Relaxed structures: Cmcm CaSO4(100) on P3121 BiPO4(10-10)

1 cell of CaSO4(100) on 1 of BiPO4(10-10), with [010] along [0001]; the film is strained by +4.3% and −0.3% in the plane and −0.9% along its normal. The learned potential PET-MAD placed the film on the substrate, for up to three pairs of terminations. DFT then relaxed up to 6 Å on each side of the interface, with the rest of the substrate held and the rest of the film rigid, and the same atoms of each slab alone.

The interface (9 Bi, 12 Ca, 84 O, 9 P and 12 S atoms), relaxed in r2SCAN+rVV10:
126
Lattice="6.4439 0 0 0 6.9527 0 0 0 51.84" pbc="T T F"
O 3.152 1.687 6.788
O 5.154 0.032 7.077
P 4.286 1.02 7.77
Bi 1.47 1.081 7.963
O 5.226 2.151 8.329
O 3.207 4.658 8.827
O 3.346 0.531 8.951
O 1.252 2.928 9.056
Bi 5.245 3.725 9.796
P 2.279 3.914 9.798
O 3.274 3.066 10.673
O 1.354 4.788 10.664
O 5.623 1.937 11.159
O 5.333 4.829 12.014
O 0.816 0.257 12.094
P 0 1.528 12.402
Bi 3.222 1.666 12.642
O 1.028 2.611 12.776
O 3.268 6.088 12.757
Bi 1.074 5.143 12.891
P 4.296 5.004 13.132
O 3.454 3.75 13.409
O 5.416 1.31 13.527
O 5.138 5.39 14.356
O 2.99 1.289 14.83
O 1.12 6.508 15.026
Bi 5.37 0.144 15.777
P 2.148 0.421 15.777
O 3.176 6.508 16.528
O 1.306 1.289 16.724
O 5.602 5.39 17.198
O 5.323 1.31 18.027
O 0.842 3.75 18.145
P 0 5.004 18.423
Bi 3.222 5.143 18.663
O 3.268 2.611 18.778
O 1.028 6.088 18.797
Bi 1.074 1.666 18.913
P 4.301 1.536 19.16
O 3.468 0.275 19.452
O 5.421 4.784 19.563
O 5.152 1.959 20.369
O 1.065 3.122 20.884
O 3.031 4.745 20.861
Bi 5.524 3.658 21.762
P 2.06 3.968 21.763
O 2.958 2.976 22.558
O 1.133 4.819 22.606
O 4.275 0.15 22.784
O 6.212 1.877 22.974
P 5.295 0.857 23.709
Bi 2.395 1.063 23.667
O 6.173 6.869 24.487
O 4.318 1.706 24.619
O 2.031 2.55 25.534
O 2.323 6.41 25.558
O 0.195 3.828 26.494
O 4.087 4.998 26.483
Ca 6.398 6.147 26.633
S 1.093 2.67 26.686
Ca 4.335 2.666 26.735
S 3.201 6.16 26.734
O 0.22 1.494 26.813
O 4.079 0.356 27.012
O 1.956 2.822 27.878
O 2.294 5.914 27.878
O 5.554 6.022 28.949
O 5.261 2.695 28.954
O 0.854 0.33 30.105
O 3.499 1.466 30.114
S 4.383 2.657 30.143
Ca 3.149 6.115 30.14
S 6.419 6.085 30.143
Ca 1.192 2.634 30.154
O 3.476 3.826 30.168
O 0.889 4.922 30.204
O 5.268 2.644 31.33
O 5.531 6.116 31.33
O 2.045 2.641 32.399
O 2.308 6.119 32.399
O 4.067 0.357 33.586
O 0.288 1.45 33.588
S 1.167 2.642 33.586
Ca 4.428 2.642 33.586
O 0.284 3.831 33.584
O 4.069 4.928 33.585
S 3.187 6.118 33.585
Ca 6.369 6.117 33.586
O 2.046 2.644 34.772
O 2.309 6.116 34.773
O 5.267 2.641 35.841
O 5.53 6.119 35.841
O 0.845 0.357 37.028
O 3.51 1.45 37.031
Ca 1.206 2.642 37.028
S 4.389 2.642 37.028
O 3.506 3.831 37.027
O 0.847 4.928 37.027
Ca 3.147 6.117 37.028
S 6.409 6.118 37.028
O 5.268 2.644 38.215
O 5.531 6.116 38.215
O 2.045 2.641 39.283
O 2.308 6.119 39.284
O 4.081 0.347 40.472
O 0.273 1.459 40.472
S 1.162 2.641 40.47
Ca 4.415 2.643 40.471
O 0.271 3.822 40.47
O 4.083 4.938 40.468
S 3.191 6.118 40.469
Ca 6.378 6.117 40.472
O 2.036 2.644 41.665
O 2.319 6.115 41.666
O 5.106 2.644 42.7
O 5.696 6.117 42.703
Ca 1.108 2.644 43.855
Ca 3.238 6.117 43.856
S 4.383 2.643 44.005
S 6.416 6.121 44.009
O 0.893 0.341 44.09
O 3.464 1.468 44.088
O 3.458 3.813 44.085
O 0.896 4.949 44.092
O 5.402 2.646 45.047
O 5.397 6.12 45.051

The strained slab of Cmcm CaSO4(100) alone (12 Ca, 48 O and 12 S atoms), relaxed in r2SCAN+rVV10:
72
Lattice="6.4439 0 0 0 6.9527 0 0 0 33.6" pbc="T T F"
O 2.184 2.646 7.06
O 2.179 6.119 7.055
O 4.119 0.341 8.018
O 0.245 1.468 8.017
O 0.239 3.813 8.019
O 4.121 4.949 8.016
S 1.164 2.642 8.101
S 3.198 6.12 8.098
Ca 4.337 2.644 8.249
Ca 0.021 6.117 8.252
O 1.884 2.644 9.408
O 2.475 6.119 9.404
O 5.26 2.644 10.441
O 5.543 6.116 10.441
O 0.861 0.348 11.636
O 3.498 1.46 11.635
Ca 1.195 2.644 11.636
S 4.386 2.642 11.637
O 3.494 3.822 11.637
O 0.864 4.939 11.638
Ca 3.158 6.118 11.635
S 6.416 6.119 11.637
O 5.269 2.645 12.823
O 5.533 6.117 12.824
O 2.046 2.642 13.892
O 2.31 6.119 13.892
O 4.069 0.358 15.079
O 0.29 1.45 15.082
S 1.169 2.642 15.079
Ca 4.43 2.643 15.079
O 0.286 3.832 15.078
O 4.071 4.928 15.078
S 3.188 6.119 15.079
Ca 6.371 6.118 15.079
O 2.047 2.645 16.266
O 2.311 6.117 16.266
O 5.268 2.642 17.334
O 5.532 6.119 17.335
O 0.847 0.358 18.521
O 3.512 1.45 18.524
Ca 1.208 2.643 18.522
S 4.391 2.642 18.522
O 3.508 3.832 18.52
O 0.849 4.928 18.521
Ca 3.149 6.118 18.521
S 6.41 6.119 18.521
O 5.269 2.645 19.708
O 5.533 6.117 19.708
O 2.046 2.642 20.777
O 2.31 6.119 20.777
O 4.083 0.348 21.965
O 0.275 1.46 21.966
S 1.164 2.642 21.963
Ca 4.417 2.643 21.964
O 0.273 3.823 21.963
O 4.085 4.938 21.961
S 3.193 6.119 21.963
Ca 6.38 6.118 21.965
O 2.038 2.644 23.159
O 2.321 6.116 23.159
O 5.107 2.644 24.194
O 5.698 6.117 24.196
Ca 1.11 2.645 25.349
Ca 3.239 6.118 25.349
S 4.385 2.643 25.499
S 6.418 6.121 25.502
O 0.895 0.341 25.583
O 3.466 1.469 25.582
O 3.46 3.813 25.579
O 0.898 4.95 25.585
O 5.404 2.647 26.541
O 5.399 6.121 26.545
